Relaxed point defects in RhTaO4 (P2)

Each is one defect in a periodic cell, named by the atoms that it adds and removes. Nearby atoms may have rearranged, and its site needn't be the most stable one. Unless it was free, the lattice is the bulk crystal's, which may come from another functional.

Rh in place of one Ta atom (O64Rh17Ta15, charge -1, atomic moments summing to 1 μB), loosely relaxed in r2SCAN:
96
Lattice="-9.1996 -5.6837 0.0038 9.1996 -5.6837 -0.0038 -0.0218 -5.6837 10.116" pbc="T T T"
Rh 2.319 -7.765 0.007
Rh 0.015 -4.912 0.001
O 5.718 -6.343 0.806
O -3.407 -9.251 0.864
O 1.2 -9.246 0.885
O -8.106 -6.382 0.888
O 1.092 -6.402 0.895
O -3.505 -6.318 0.865
O -3.397 -3.574 0.88
O 1.24 -3.544 0.876
O -1.104 -10.645 1.72
O -5.785 -7.873 1.732
O 3.428 -7.895 1.717
O -1.23 -7.8 1.724
O -5.688 -5.017 1.707
O -1.064 -4.97 1.725
O 3.499 -4.979 1.659
O -1.202 -2.13 1.71
Ta 2.352 -9.344 2.432
Ta -0.003 -12.141 2.518
Rh -4.597 -6.486 2.533
Ta 0.022 -6.494 2.541
Rh 4.6 -6.492 2.526
Ta -2.315 -3.612 2.523
Ta 2.295 -3.601 2.49
Ta -2.311 -9.282 2.581
O 1.089 -10.652 3.332
O -3.417 -7.885 3.336
O 5.798 -7.883 3.328
O -8.007 -7.818 3.329
O 1.223 -7.829 3.317
O 1.096 -4.967 3.338
O -3.513 -10.658 3.391
O -3.494 -4.98 3.406
O -1.222 -3.57 4.149
O -1.092 -12.091 4.152
O -5.804 -9.261 4.19
O -1.211 -9.252 4.162
O 3.379 -9.266 4.192
O -1.09 -6.411 4.16
O 3.477 -6.351 4.243
O -5.742 -6.349 4.257
Ta 4.587 -10.661 5.036
Rh 6.894 -7.756 5.034
Ta -4.609 -10.661 5.074
Rh -0.011 -10.606 5.056
Rh -6.915 -7.757 5.077
Rh -2.314 -7.756 5.051
Rh 2.292 -7.755 5.059
Rh -0.011 -4.915 5.055
O -3.479 -12.032 5.857
O -3.4 -9.267 5.918
O 1.188 -9.25 5.949
O 5.784 -9.263 5.92
O -3.499 -6.351 5.868
O 1.07 -12.091 5.959
O -7.999 -9.253 5.965
O 1.068 -6.411 5.951
O -5.726 -10.663 6.71
O 3.493 -10.658 6.72
O -1.215 -13.502 6.786
O -1.11 -10.653 6.78
O -5.821 -7.884 6.784
O 3.396 -7.885 6.775
O -1.246 -7.829 6.795
O -1.116 -4.966 6.774
Ta 2.289 -9.282 7.53
Rh -4.624 -12.17 7.581
Rh 4.578 -12.176 7.581
Ta -0.018 -12.141 7.593
Ta -6.907 -9.297 7.592
Ta 6.883 -9.284 7.617
Ta -0.044 -6.496 7.57
Ta -2.374 -9.345 7.679
O -3.437 -13.557 8.383
O 1.18 -13.498 8.401
O -8.156 -10.654 8.39
O -3.532 -10.701 8.408
O 5.681 -10.664 8.447
O 1.084 -10.646 8.391
O -3.451 -7.896 8.395
O 1.208 -7.8 8.387
O -1.263 -14.913 9.234
O -1.116 -12.066 9.227
O -5.716 -12.003 9.25
O -5.823 -9.255 9.236
O -1.222 -9.246 9.226
O 3.387 -9.25 9.246
O -1.115 -6.402 9.216
O 3.46 -12.028 9.301
Rh -0.037 -16.28 10.109
Rh -2.37 -13.378 10.113
Rh -4.621 -10.642 10.114
Ta 4.578 -10.649 10.111
Rh -2.341 -7.765 10.104
Rh 2.327 -7.696 10.114

Ta in place of one O atom (O63Rh16Ta17, charge +1), loosely relaxed in r2SCAN:
96
Lattice="-9.1996 -5.6837 0.0038 9.1996 -5.6837 -0.0038 -0.0218 -5.6837 10.116" pbc="T T T"
Rh -0.002 -10.619 0.032
Ta 4.595 -4.734 0.023
Rh 2.222 -2.118 0.009
Rh 2.006 -7.82 0.056
Ta -4.68 -5.186 0.113
Ta 4.391 -7.919 0.398
O -3.418 -6.409 0.804
O 5.693 -6.391 0.78
O -3.271 -3.514 0.786
O -3.374 -9.255 0.899
O -8.084 -6.397 0.926
O 1.176 -3.608 0.904
O 1.083 -9.285 1.005
O 1.019 -6.403 0.952
O 3.765 -9.624 1.513
O -1.123 -10.677 1.747
O -5.824 -7.91 1.678
O -1.2 -7.809 1.742
O -1.134 -4.963 1.695
O 3.511 -4.985 1.655
O -1.112 -2.171 1.749
Rh -4.665 -6.467 2.385
Ta -0.007 -12.118 2.548
Rh 4.581 -6.564 2.502
Ta 2.288 -3.606 2.489
Ta 2.215 -9.174 2.562
Ta -0.091 -6.411 2.567
Ta -2.292 -9.239 2.698
Ta -2.235 -3.607 2.665
O 1.13 -10.612 3.324
O 5.791 -7.913 3.3
O -7.992 -7.811 3.335
O 1.282 -7.68 3.334
O -3.487 -4.99 3.332
O 1.057 -4.944 3.339
O -3.454 -10.575 3.524
O -3.36 -7.89 3.455
O -1.115 -12.099 4.168
O -5.821 -9.281 4.199
O 3.398 -9.255 4.218
O -1.133 -9.193 4.215
O -5.765 -6.355 4.19
O -1.118 -6.442 4.22
O 3.501 -6.379 4.222
O -1.184 -3.568 4.219
Ta 4.59 -10.715 4.94
Rh -0.009 -10.611 5.042
Ta -4.606 -10.652 5.058
Rh -6.91 -7.754 5.056
Rh -2.299 -7.777 5.149
Rh 6.853 -7.759 5.06
Rh 2.329 -7.736 5.091
Rh -0.003 -4.951 5.065
O 1.06 -12.092 5.92
O -3.513 -12.047 5.911
O -7.997 -9.292 5.893
O 5.793 -9.313 5.909
O 1.162 -9.239 5.917
O -3.534 -6.367 5.897
O 1.087 -6.423 5.95
O -3.463 -9.256 6.013
O -5.715 -10.705 6.737
O 3.505 -10.693 6.688
O -1.157 -10.642 6.745
O -1.283 -13.513 6.775
O -5.817 -7.89 6.802
O 3.417 -7.915 6.808
O -1.088 -4.988 6.784
O -1.303 -7.812 6.952
Ta -6.947 -9.321 7.476
Ta 2.263 -9.347 7.451
Rh -4.618 -12.198 7.62
Ta -0.029 -12.177 7.554
Rh 4.575 -12.182 7.593
Ta -2.34 -9.379 7.644
Ta 6.871 -9.324 7.607
Ta 0.018 -6.478 7.587
O 1.037 -13.598 8.172
O 1.18 -7.875 8.349
O -3.44 -13.612 8.42
O -8.096 -10.673 8.428
O 1.094 -10.691 8.385
O 5.656 -10.688 8.491
O -3.526 -10.705 8.558
O -3.538 -7.929 8.6
O -1.227 -14.982 9.208
O -1.104 -12.108 9.201
O -1.171 -9.265 9.203
O 3.337 -9.282 9.248
O -1.039 -6.379 9.222
O -5.813 -12.088 9.324
O -5.868 -9.234 9.252
O 3.524 -12.116 9.411
Rh -2.275 -13.466 10.093
Rh -0.027 -10.628 10.107
Rh -2.127 -7.752 10.095

Ta in place of one O atom (O63Rh16Ta17, charge +3), loosely relaxed in r2SCAN:
96
Lattice="-9.1996 -5.6837 0.0038 9.1996 -5.6837 -0.0038 -0.0218 -5.6837 10.116" pbc="T T T"
Rh -0.009 -10.626 0.027
Ta 4.599 -4.663 0.01
Rh 2.226 -2.092 0.034
Rh 2.048 -7.852 0.085
Ta 4.418 -7.827 0.308
O 5.705 -6.347 0.772
O -3.429 -3.542 0.841
O -3.358 -9.221 0.883
O -8.129 -6.413 0.924
O -3.435 -6.4 0.855
O 1.031 -6.408 0.931
O 1.176 -3.594 0.916
O 1.107 -9.307 0.996
O 3.53 -4.981 1.64
O -5.64 -4.841 1.639
O -1.128 -10.673 1.744
O -5.803 -7.88 1.727
O -1.195 -7.816 1.749
O -1.136 -4.977 1.698
O -1.145 -2.196 1.758
Rh 4.586 -6.6 2.478
Ta 2.297 -3.616 2.486
Ta -0.021 -12.172 2.553
Ta 2.256 -9.288 2.55
Rh -4.616 -6.473 2.555
Ta -0.047 -6.438 2.561
Ta -2.262 -9.281 2.676
Ta -2.245 -3.654 2.687
O 1.108 -10.632 3.327
O -3.439 -7.864 3.339
O 5.802 -7.925 3.3
O -7.98 -7.811 3.347
O 1.318 -7.741 3.286
O 1.067 -4.954 3.344
O -3.496 -5.004 3.421
O -3.469 -10.557 3.5
O -1.114 -12.086 4.174
O -5.831 -9.271 4.211
O -1.145 -9.175 4.202
O 3.425 -9.24 4.183
O -1.11 -6.42 4.196
O 3.517 -6.384 4.195
O -1.188 -3.559 4.227
O -5.736 -6.325 4.251
Ta -4.62 -10.642 5.045
Rh -0.007 -10.6 5.041
Ta 4.586 -10.636 5.085
Rh -6.898 -7.742 5.072
Rh -2.346 -7.731 5.071
Rh 2.334 -7.732 5.066
Rh 6.859 -7.736 5.062
Rh 0 -4.945 5.071
O 1.067 -12.072 5.926
O -3.507 -12.023 5.901
O -7.995 -9.276 5.908
O 5.791 -9.266 5.933
O 1.166 -9.224 5.906
O 1.089 -6.43 5.949
O -3.498 -6.338 5.887
O -3.46 -9.227 5.969
O -5.719 -10.697 6.729
O 3.476 -10.671 6.731
O -1.136 -10.625 6.738
O -1.272 -13.489 6.78
O -5.799 -7.885 6.818
O 3.408 -7.905 6.796
O -1.313 -7.778 6.847
O -1.093 -4.963 6.79
Ta -6.944 -9.306 7.474
Ta 2.213 -9.293 7.475
Rh -4.617 -12.195 7.589
Ta -0.009 -12.17 7.566
Rh 4.59 -12.16 7.578
Ta -2.292 -9.333 7.571
Ta 6.893 -9.286 7.639
Ta 0.014 -6.436 7.575
O 1.072 -13.573 8.205
O -3.435 -13.586 8.427
O -8.093 -10.664 8.43
O 1.081 -10.664 8.392
O 1.158 -7.85 8.385
O -3.534 -10.651 8.475
O 5.657 -10.663 8.484
O -3.523 -7.908 8.577
O -1.21 -14.952 9.227
O -1.106 -12.083 9.203
O -1.207 -9.261 9.199
O 3.334 -9.231 9.249
O -1.061 -6.404 9.221
O -5.809 -12.11 9.292
O -5.831 -9.263 9.336
O 3.525 -12.059 9.365
Rh -2.261 -13.442 10.107
Ta -4.622 -10.907 10.089
Rh -0.035 -10.616 10.107
Rh -2.154 -7.76 10.111

Ta in place of one O atom (O63Rh16Ta17, charge +5), loosely relaxed in r2SCAN:
96
Lattice="-9.1996 -5.6837 0.0038 9.1996 -5.6837 -0.0038 -0.0218 -5.6837 10.116" pbc="T T T"
Rh 0.019 -10.584 0.027
Rh -0.014 -4.911 0.011
Rh 2.216 -2.065 0.039
Ta 4.558 -7.803 0.112
Rh 2.108 -7.719 0.113
O 5.706 -6.301 0.764
O -3.441 -3.529 0.844
O -3.344 -9.206 0.882
O -8.141 -6.385 0.942
O -3.432 -6.407 0.86
O 1.032 -6.348 0.93
O 1.168 -3.566 0.918
O 1.171 -9.224 0.971
O 3.513 -4.984 1.609
O -5.67 -4.896 1.65
O -5.809 -7.894 1.723
O -1.136 -4.994 1.727
O -1.166 -2.239 1.747
O -1.084 -10.675 1.751
O -1.176 -7.841 1.759
Ta -0.063 -12.253 2.54
Rh 4.54 -6.556 2.461
Ta 2.294 -3.624 2.491
Ta 2.186 -9.462 2.611
Rh -4.622 -6.505 2.561
Ta -0.051 -6.461 2.602
Ta -2.254 -9.306 2.664
Ta -2.285 -3.688 2.709
O -3.428 -7.896 3.34
O 5.774 -7.919 3.284
O 1.321 -7.809 3.256
O 1.074 -4.974 3.349
O -3.511 -10.663 3.405
O 1.072 -10.716 3.403
O -7.988 -7.825 3.353
O -3.516 -5.027 3.423
O 3.433 -9.217 4.132
O -1.12 -12.092 4.184
O -5.827 -9.268 4.207
O -1.198 -9.233 4.232
O -1.106 -6.435 4.216
O 3.496 -6.363 4.183
O -5.738 -6.325 4.247
O -1.202 -3.56 4.227
Ta -4.616 -10.644 5.032
Rh 2.325 -7.733 5.043
Rh -0.033 -10.628 5.085
Ta 4.576 -10.625 5.1
Rh -6.896 -7.739 5.07
Rh -2.353 -7.741 5.082
Rh 6.847 -7.738 5.057
Rh -0.005 -4.938 5.075
O -3.514 -12.023 5.892
O 5.781 -9.262 5.932
O -8.014 -9.249 5.922
O 1.155 -9.221 5.903
O 1.088 -6.427 5.94
O -3.5 -6.329 5.873
O 1.079 -12.088 5.962
O -3.449 -9.248 5.954
O -5.713 -10.702 6.716
O 3.45 -10.666 6.722
O -1.258 -13.48 6.779
O -1.127 -10.675 6.777
O -5.799 -7.885 6.806
O 3.395 -7.898 6.787
O -1.098 -4.958 6.789
O -1.313 -7.792 6.857
Rh 4.577 -12.141 7.549
Ta -6.931 -9.331 7.453
Ta 2.192 -9.273 7.476
Rh -4.617 -12.194 7.587
Ta 0.023 -12.213 7.602
Ta -2.271 -9.376 7.552
Ta 6.895 -9.278 7.635
Ta 0.014 -6.435 7.561
O -3.425 -13.576 8.433
O 1.162 -13.574 8.361
O 1.064 -10.662 8.399
O -8.085 -10.65 8.42
O 1.145 -7.834 8.392
O -3.542 -10.636 8.485
O 5.64 -10.649 8.471
O -3.48 -7.87 8.535
O -1.2 -14.933 9.22
O -1.075 -12.078 9.232
O -1.212 -9.247 9.204
O 3.315 -9.19 9.246
O -1.04 -6.36 9.239
O -5.814 -12.087 9.287
O 3.518 -12.004 9.348
O -5.804 -9.188 9.33
Rh -2.245 -13.433 10.111
Ta -4.619 -10.917 10.11
Ta 4.576 -10.285 10.1
Rh -2.113 -7.737 10.106

Ta in place of one O atom (O63Rh16Ta17, charge +7), loosely relaxed in r2SCAN:
96
Lattice="-9.1996 -5.6837 0.0038 9.1996 -5.6837 -0.0038 -0.0218 -5.6837 10.116" pbc="T T T"
Ta -4.635 -4.937 0.004
Ta 4.619 -4.969 0.061
O 1.117 -9.2 0.784
O -8.115 -6.427 0.845
O 5.723 -6.358 0.802
O -3.513 -6.336 0.81
O 1.156 -3.541 0.82
O -3.404 -9.263 0.861
O 1.094 -6.405 0.881
O -3.442 -3.539 0.865
O -1.099 -10.656 1.709
O -5.814 -7.88 1.702
O 3.385 -7.882 1.746
O -1.251 -7.8 1.724
O -5.713 -4.974 1.693
O -1.127 -4.993 1.69
O 3.469 -4.978 1.664
O -1.31 -2.118 1.792
Ta 2.171 -9.309 2.288
Ta -2.282 -3.708 2.449
Ta 2.199 -3.577 2.386
Ta 0.015 -12.136 2.459
Rh -4.621 -6.497 2.514
Ta 0.013 -6.496 2.512
Rh 4.581 -6.466 2.482
Ta -2.302 -9.281 2.557
O 1.135 -10.643 3.33
O 1.143 -7.895 3.292
O -8.042 -7.811 3.318
O 1.06 -4.962 3.325
O -3.552 -10.66 3.421
O -3.433 -7.905 3.36
O 5.663 -7.936 3.448
O -3.575 -4.934 3.424
O -1.154 -9.262 4.127
O -1.076 -6.388 4.144
O -1.23 -3.551 4.12
O -1.032 -12.028 4.174
O -5.892 -9.137 4.167
O -5.775 -6.325 4.238
O 3.52 -6.296 4.257
Rh 0.028 -10.587 5.049
Ta -4.638 -10.223 5.018
Rh -2.198 -7.793 5.016
Rh 2.087 -7.791 5.03
Rh 7.103 -7.737 5.023
Rh -0.044 -4.873 5.033
Ta 4.73 -10.987 5.125
Rh -6.992 -7.695 5.08
Ta 4.604 -7.704 5.164
O 1.292 -9.322 5.841
O 5.726 -9.236 5.831
O -3.512 -11.95 5.863
O -8.033 -9.218 5.943
O -3.332 -9.214 5.913
O 1.01 -6.273 5.913
O 1.038 -12.049 5.966
O -3.368 -6.494 5.965
O -5.663 -10.672 6.664
O 3.516 -10.667 6.682
O 3.4 -7.952 6.706
O -1.184 -13.596 6.782
O -1.076 -10.688 6.767
O -5.811 -7.922 6.751
O -1.147 -7.904 6.768
O -1.159 -4.978 6.753
Ta -6.933 -9.338 7.523
Ta -0.059 -12.258 7.609
Rh -4.622 -12.164 7.627
Rh 4.578 -12.239 7.619
Ta -0.026 -6.496 7.574
Ta 2.273 -9.473 7.685
Ta 6.904 -9.379 7.744
Ta -2.242 -9.339 7.692
O 1.258 -7.862 8.266
O -3.426 -13.582 8.366
O 1.221 -13.517 8.377
O -8.151 -10.677 8.383
O 1.061 -10.713 8.425
O -3.411 -7.927 8.386
O -3.534 -10.692 8.461
O 5.656 -10.71 8.458
O -1.133 -12.096 9.226
O -5.843 -9.266 9.241
O 3.411 -9.253 9.224
O -1.117 -6.424 9.209
O -1.225 -14.924 9.264
O -5.754 -12.012 9.279
O 3.47 -12.025 9.285
O -1.212 -9.246 9.267
Rh -0.046 -16.324 10.088
Rh -2.362 -13.417 10.114
Rh 2.294 -13.413 10.095
Rh -0.038 -10.632 10.112
Rh -2.336 -7.741 10.106
Rh 2.294 -7.742 10.072

Ta in place of one O atom (O63Rh16Ta17, charge -1), loosely relaxed in r2SCAN:
96
Lattice="-9.1996 -5.6837 0.0038 9.1996 -5.6837 -0.0038 -0.0218 -5.6837 10.116" pbc="T T T"
Rh 0.006 -10.62 0.036
Rh 2.049 -7.829 0.048
Ta 4.591 -4.749 0.018
Rh 2.21 -2.12 0.016
Ta -4.668 -5.182 0.111
Ta 4.459 -7.916 0.36
O -3.421 -6.417 0.814
O 5.65 -6.367 0.8
O -3.23 -3.54 0.756
O -3.393 -9.261 0.908
O -8.079 -6.39 0.935
O 1.172 -3.628 0.904
O 1.108 -9.284 0.998
O 1.047 -6.443 0.974
O 3.805 -9.599 1.495
O -1.127 -10.668 1.746
O -5.827 -7.907 1.683
O -1.198 -7.823 1.749
O -1.127 -4.979 1.694
O 3.482 -4.978 1.658
O -1.081 -2.175 1.822
Rh -4.673 -6.455 2.395
Rh 4.53 -6.565 2.504
Ta 2.285 -3.602 2.495
Ta -0.016 -12.106 2.567
Ta 2.243 -9.165 2.551
Ta -0.085 -6.423 2.564
Ta -2.306 -9.255 2.702
Ta -2.23 -3.596 2.657
O 1.157 -10.596 3.312
O 5.782 -7.906 3.278
O -7.996 -7.812 3.333
O 1.283 -7.692 3.342
O -3.487 -4.979 3.34
O 1.062 -4.955 3.343
O -3.364 -7.89 3.449
O -3.464 -10.573 3.528
O -1.129 -12.095 4.171
O -5.82 -9.285 4.196
O 3.424 -9.252 4.196
O -1.129 -9.205 4.207
O -1.119 -6.455 4.214
O -5.774 -6.357 4.189
O -1.169 -3.576 4.214
O 3.503 -6.376 4.26
Ta 4.585 -10.722 4.954
Rh -0.02 -10.614 5.047
Rh -6.919 -7.759 5.047
Rh 6.841 -7.766 5.044
Ta -4.598 -10.652 5.092
Rh -2.3 -7.795 5.141
Rh 2.337 -7.747 5.098
Rh -0.007 -4.963 5.065
O 1.05 -12.105 5.914
O -3.505 -12.043 5.927
O -8.011 -9.291 5.892
O 5.784 -9.323 5.918
O 1.138 -9.225 5.924
O -3.527 -6.381 5.872
O -3.457 -9.274 6.02
O 1.114 -6.432 5.955
O 3.463 -10.628 6.638
O -5.738 -10.688 6.745
O -1.296 -13.512 6.769
O -1.163 -10.629 6.77
O -5.838 -7.887 6.784
O 3.416 -7.897 6.82
O -1.099 -4.971 6.786
O -1.286 -7.788 6.941
Ta -0.062 -12.141 7.533
Ta -6.972 -9.291 7.487
Ta 2.247 -9.325 7.453
Rh -4.63 -12.175 7.631
Rh 4.53 -12.174 7.557
Ta 6.854 -9.31 7.614
Ta 0.022 -6.453 7.565
Ta -2.348 -9.292 7.708
O 1.018 -13.584 8.172
O -3.45 -13.6 8.427
O -8.094 -10.664 8.433
O 1.126 -10.719 8.379
O 1.165 -7.859 8.361
O 5.637 -10.675 8.48
O -3.531 -10.701 8.567
O -3.586 -7.895 8.575
O -1.234 -14.993 9.211
O -1.1 -12.139 9.203
O -1.104 -9.382 9.159
O -5.847 -9.235 9.235
O -1.01 -6.386 9.216
O -5.828 -12.083 9.347
O 3.318 -9.288 9.25
O 3.516 -12.12 9.398
Rh -2.278 -13.48 10.105
Rh 0.008 -10.683 10.102
Rh -2.034 -7.804 10.068

Ta in place of one O atom (O63Rh16Ta17, charge +2, atomic moments summing to 1 μB), loosely relaxed in r2SCAN:
96
Lattice="-9.1996 -5.6837 0.0038 9.1996 -5.6837 -0.0038 -0.0218 -5.6837 10.116" pbc="T T T"
Rh -0.004 -10.627 0.031
Ta 4.589 -4.67 0.005
Rh 2.22 -2.092 0.038
Rh 2.091 -7.859 0.089
Ta 4.487 -7.817 0.265
O 5.677 -6.31 0.778
O -3.409 -3.565 0.827
O -3.371 -9.221 0.885
O -8.123 -6.405 0.935
O -3.436 -6.407 0.858
O 1.059 -6.435 0.949
O 1.176 -3.604 0.916
O 1.118 -9.304 0.991
O 3.512 -4.974 1.64
O -5.635 -4.847 1.641
O -1.13 -10.669 1.746
O -5.803 -7.88 1.728
O -1.13 -4.986 1.694
O -1.196 -7.82 1.751
O -1.107 -2.207 1.844
Ta 2.264 -9.285 2.546
Rh 4.559 -6.599 2.471
Ta 2.293 -3.61 2.491
Ta -0.026 -12.164 2.565
Rh -4.616 -6.471 2.557
Ta -0.041 -6.439 2.556
Ta -2.269 -9.285 2.674
Ta -2.241 -3.646 2.681
O 1.117 -10.617 3.338
O -3.442 -7.865 3.339
O 5.799 -7.92 3.287
O -7.978 -7.81 3.349
O 1.322 -7.742 3.291
O 1.065 -4.955 3.349
O -3.498 -4.999 3.42
O -3.475 -10.555 3.5
O -1.118 -12.079 4.187
O -5.832 -9.273 4.212
O -1.147 -9.179 4.197
O 3.435 -9.232 4.174
O -1.109 -6.425 4.193
O 3.52 -6.383 4.211
O -5.742 -6.326 4.25
O -1.196 -3.571 4.238
Ta -4.61 -10.636 5.06
Rh -0.018 -10.594 5.051
Ta 4.581 -10.64 5.085
Rh -6.906 -7.745 5.068
Rh -2.345 -7.738 5.066
Rh 2.337 -7.731 5.07
Rh 6.854 -7.741 5.06
Rh -0.005 -4.949 5.075
O 1.06 -12.077 5.924
O -3.507 -12.025 5.907
O -8.001 -9.278 5.909
O 5.786 -9.268 5.936
O 1.145 -9.207 5.91
O 1.099 -6.427 5.95
O -3.498 -6.343 5.87
O -3.446 -9.24 5.966
O -5.723 -10.688 6.735
O -1.143 -10.619 6.748
O 3.441 -10.623 6.696
O -1.281 -13.492 6.782
O -5.815 -7.886 6.802
O 3.402 -7.89 6.802
O -1.301 -7.765 6.837
O -1.099 -4.957 6.794
Rh 4.549 -12.152 7.544
Ta -6.957 -9.294 7.485
Ta 2.201 -9.279 7.473
Rh -4.621 -12.186 7.594
Ta -0.026 -12.151 7.555
Ta -2.296 -9.279 7.622
Ta 6.88 -9.285 7.643
Ta 0.014 -6.427 7.569
O 1.064 -13.566 8.204
O -3.442 -13.582 8.433
O -8.092 -10.66 8.434
O 1.104 -10.681 8.389
O 1.15 -7.838 8.394
O -3.531 -10.656 8.48
O 5.636 -10.654 8.471
O -3.569 -7.887 8.523
O -1.217 -14.963 9.229
O -1.097 -12.11 9.209
O -1.154 -9.357 9.16
O 3.319 -9.23 9.246
O -1.043 -6.415 9.22
O -5.815 -12.109 9.298
O -5.811 -9.266 9.325
O 3.51 -12.06 9.359
Rh -2.263 -13.451 10.112
Ta -4.618 -10.908 10.088
Rh -0.006 -10.656 10.106
Rh -2.091 -7.798 10.1

Ta in place of one O atom (O63Rh16Ta17, charge +4, atomic moments summing to 1 μB), loosely relaxed in r2SCAN:
96
Lattice="-9.1996 -5.6837 0.0038 9.1996 -5.6837 -0.0038 -0.0218 -5.6837 10.116" pbc="T T T"
Rh 0.006 -10.603 0.024
Rh -0.016 -4.919 0.002
Rh 2.219 -2.075 0.038
Rh 2.093 -7.772 0.116
Ta 4.505 -7.814 0.189
O 5.71 -6.317 0.766
O -3.434 -3.539 0.843
O -3.35 -9.213 0.886
O -8.139 -6.397 0.933
O -3.435 -6.405 0.856
O 1.034 -6.371 0.938
O 1.171 -3.577 0.919
O 1.143 -9.263 0.984
O 3.523 -4.979 1.621
O -5.661 -4.877 1.646
O -1.1 -10.674 1.748
O -5.808 -7.886 1.725
O -1.137 -4.986 1.715
O -1.182 -7.828 1.753
O -1.157 -2.225 1.752
Ta -0.052 -12.226 2.542
Rh 4.555 -6.579 2.457
Ta 2.294 -3.621 2.486
Ta 2.208 -9.402 2.594
Rh -4.62 -6.49 2.557
Ta -0.045 -6.45 2.582
Ta -2.255 -9.291 2.673
Ta -2.272 -3.68 2.703
O -3.431 -7.879 3.339
O 5.785 -7.923 3.286
O -7.985 -7.817 3.35
O 1.322 -7.783 3.27
O 1.072 -4.964 3.349
O 1.087 -10.686 3.375
O -3.51 -5.018 3.424
O -3.482 -10.608 3.454
O -1.118 -12.089 4.18
O -5.827 -9.268 4.208
O -1.166 -9.203 4.219
O 3.435 -9.225 4.153
O -1.107 -6.428 4.206
O 3.507 -6.372 4.183
O -5.735 -6.324 4.25
O -1.198 -3.56 4.229
Ta -4.615 -10.642 5.031
Rh -0.023 -10.618 5.069
Ta 4.58 -10.631 5.102
Rh -6.897 -7.74 5.07
Rh -2.347 -7.738 5.076
Rh 2.331 -7.733 5.054
Rh 6.851 -7.736 5.059
Rh -0.004 -4.942 5.073
O 1.072 -12.084 5.947
O -3.513 -12.022 5.898
O -8.007 -9.262 5.912
O 5.785 -9.262 5.932
O 1.162 -9.224 5.904
O 1.089 -6.431 5.943
O -3.495 -6.334 5.878
O -3.452 -9.238 5.961
O -5.714 -10.698 6.721
O 3.457 -10.668 6.727
O -1.264 -13.484 6.778
O -1.13 -10.655 6.761
O -5.798 -7.884 6.808
O 3.4 -7.9 6.792
O -1.099 -4.96 6.788
O -1.314 -7.788 6.853
Ta -6.938 -9.32 7.457
Ta 2.198 -9.277 7.479
Rh -4.619 -12.193 7.588
Ta 0.015 -12.2 7.592
Rh 4.583 -12.148 7.558
Ta -2.28 -9.363 7.558
Ta 6.895 -9.277 7.638
Ta 0.011 -6.433 7.564
O 1.12 -13.581 8.289
O -3.432 -13.579 8.43
O -8.088 -10.657 8.421
O 1.072 -10.662 8.397
O 1.148 -7.839 8.39
O 5.646 -10.653 8.475
O -3.541 -10.641 8.482
O -3.5 -7.885 8.558
O -1.205 -14.942 9.222
O -1.09 -12.084 9.216
O -1.211 -9.254 9.2
O 3.323 -9.204 9.247
O -1.051 -6.379 9.229
O -5.816 -12.095 9.288
O -5.813 -9.216 9.332
O 3.523 -12.022 9.354
Rh -2.254 -13.438 10.11
Ta -4.624 -10.913 10.102
Ta 4.577 -10.309 10.111
Rh -2.128 -7.748 10.108

Ta in place of one O atom (O63Rh16Ta17, charge +6, atomic moments summing to 0.9 μB), loosely relaxed in r2SCAN:
96
Lattice="-9.1996 -5.6837 0.0038 9.1996 -5.6837 -0.0038 -0.0218 -5.6837 10.116" pbc="T T T"
Rh -0.017 -4.955 -0.001
Ta -4.634 -4.94 0.002
Ta 4.608 -4.961 0.051
O 1.127 -9.206 0.8
O -3.512 -6.333 0.811
O 5.734 -6.343 0.789
O 1.157 -3.545 0.82
O -3.407 -9.263 0.86
O -8.11 -6.431 0.852
O 1.094 -6.41 0.886
O -3.446 -3.544 0.861
O -1.1 -10.651 1.712
O -5.808 -7.883 1.707
O 3.397 -7.878 1.741
O -1.247 -7.795 1.722
O -5.712 -4.973 1.697
O -1.13 -4.99 1.691
O 3.467 -4.973 1.661
O -1.305 -2.112 1.784
Ta 2.183 -9.299 2.305
Ta -2.28 -3.689 2.447
Ta 2.199 -3.575 2.389
Ta 0.018 -12.125 2.463
Rh -4.618 -6.498 2.515
Ta 0.016 -6.489 2.52
Rh 4.588 -6.451 2.47
Ta -2.297 -9.274 2.561
O 1.137 -10.641 3.334
O 1.152 -7.885 3.287
O -8.042 -7.811 3.318
O 1.06 -4.958 3.323
O -3.551 -10.653 3.419
O -3.43 -7.898 3.356
O 5.67 -7.925 3.444
O -3.577 -4.925 3.422
O -1.159 -9.263 4.126
O -1.083 -6.389 4.141
O -1.227 -3.55 4.109
O -1.036 -12.028 4.164
O -5.888 -9.149 4.17
O -5.775 -6.338 4.235
O 3.53 -6.3 4.242
Ta -4.635 -10.242 5.019
Rh -2.202 -7.789 5.019
Rh 2.144 -7.818 5
Rh 7.113 -7.738 5.016
Rh -0.055 -4.878 5.04
Ta 4.717 -10.991 5.122
Rh 0.023 -10.592 5.057
Rh -6.994 -7.708 5.08
Ta 4.598 -7.72 5.158
O 5.735 -9.234 5.831
O -3.514 -11.952 5.858
O 1.273 -9.304 5.877
O -8.042 -9.224 5.947
O -3.339 -9.216 5.915
O 0.998 -6.295 5.926
O 1.037 -12.058 5.972
O -3.373 -6.485 5.959
O -5.671 -10.676 6.659
O 3.517 -10.666 6.68
O 3.412 -7.952 6.706
O -1.192 -13.595 6.786
O -1.084 -10.689 6.773
O -5.816 -7.923 6.756
O -1.161 -7.901 6.777
O -1.164 -4.98 6.759
Ta -6.939 -9.338 7.521
Ta -0.061 -12.253 7.602
Rh -4.619 -12.158 7.622
Rh 4.573 -12.234 7.613
Ta -0.013 -6.498 7.565
Ta 2.253 -9.463 7.657
Ta -2.248 -9.33 7.698
Ta 6.907 -9.379 7.751
O 1.262 -7.861 8.285
O -3.427 -13.582 8.365
O 1.215 -13.519 8.38
O -8.152 -10.676 8.392
O 1.061 -10.714 8.429
O 5.654 -10.706 8.448
O -3.421 -7.927 8.388
O -3.539 -10.688 8.46
O -1.13 -12.102 9.225
O -5.847 -9.272 9.241
O 3.405 -9.252 9.211
O -1.107 -6.431 9.211
O -1.225 -14.928 9.272
O -5.753 -12.019 9.277
O 3.466 -12.023 9.283
O -1.213 -9.256 9.267
Rh -0.046 -16.326 10.097
Rh -2.362 -13.417 10.115
Rh 2.296 -13.416 10.102
Rh -2.337 -7.738 10.103
Rh 2.298 -7.746 10.076
